Relaxed surfaces of LaAlO3 (Pm-3m)

Miller indices refer to the conventional cell with roughly a = 3.8 Å. A slab's termination, or an adsorbate's site, needn't be the most stable one. Unless it was free, the lattice is the bulk crystal's, which may come from another functional.

A (110) slab with NH3 added as an adsorbate (Al6H3La6NO18), relaxed in r2SCAN with the first 18 atoms held:
34
Lattice="3.7872 5.3559 0 -3.7872 5.3559 0 0 0 23.6739" pbc="T T F"
O -1.894 6.985 6.856
O 1.894 6.985 6.856
La 0 2.589 7.823
O 0 5.174 7.783
La 0 7.945 7.823
O 0 10.53 7.783
Al -1.894 5.506 7.949
Al 1.894 5.506 7.949
O -1.894 3.98 9.148
O 1.894 3.98 9.148
O -1.894 6.612 9.349
O 1.894 6.612 9.349
O 0 2.694 10.587
La 0 5.265 10.587
Al -1.894 8.006 10.587
Al 1.894 8.006 10.587
O 0 8.05 10.587
La 0 10.621 10.587
O 1.893 6.642 11.824
O -1.893 6.605 11.865
O -1.894 3.981 12.018
O 1.894 3.982 11.984
Al 1.894 5.539 13.219
La 0.016 2.59 13.263
O 0.057 5.228 13.339
Al -1.894 5.455 13.328
La -0.016 7.945 13.262
O -0.057 10.583 13.338
O -1.894 7.059 14.342
O 1.894 7.008 14.354
N -1.894 4.43 15.175
H -1.895 3.408 15.312
H -2.706 4.834 15.633
H -1.083 4.834 15.635

A (110) slab with NH3 added as an adsorbate (Al6H3La6NO18), relaxed in r2SCAN with the first 18 atoms held:
34
Lattice="3.7872 5.3559 0 -3.7872 5.3559 0 0 0 23.6739" pbc="T T F"
O -1.894 6.985 6.856
O 1.894 6.985 6.856
La 0 2.589 7.823
O 0 5.174 7.783
La 0 7.945 7.823
O 0 10.53 7.783
Al -1.894 5.506 7.949
Al 1.894 5.506 7.949
O -1.894 3.98 9.148
O 1.894 3.98 9.148
O -1.894 6.612 9.349
O 1.894 6.612 9.349
O 0 2.694 10.587
La 0 5.265 10.587
Al -1.894 8.006 10.587
Al 1.894 8.006 10.587
O 0 8.05 10.587
La 0 10.621 10.587
O -1.902 6.623 11.833
O 1.903 6.624 11.833
O -1.909 3.978 12.026
O 1.909 3.978 12.026
Al -1.893 5.497 13.214
Al 1.894 5.498 13.214
O 0.001 5.195 13.312
La 0.001 7.923 13.309
La 0.001 2.587 13.396
O 0.001 10.53 13.404
O -1.859 6.936 14.358
O 1.861 6.937 14.358
N -0.001 3.517 15.96
H -0.005 4.513 16.146
H -0.818 3.095 16.387
H 0.818 3.102 16.39
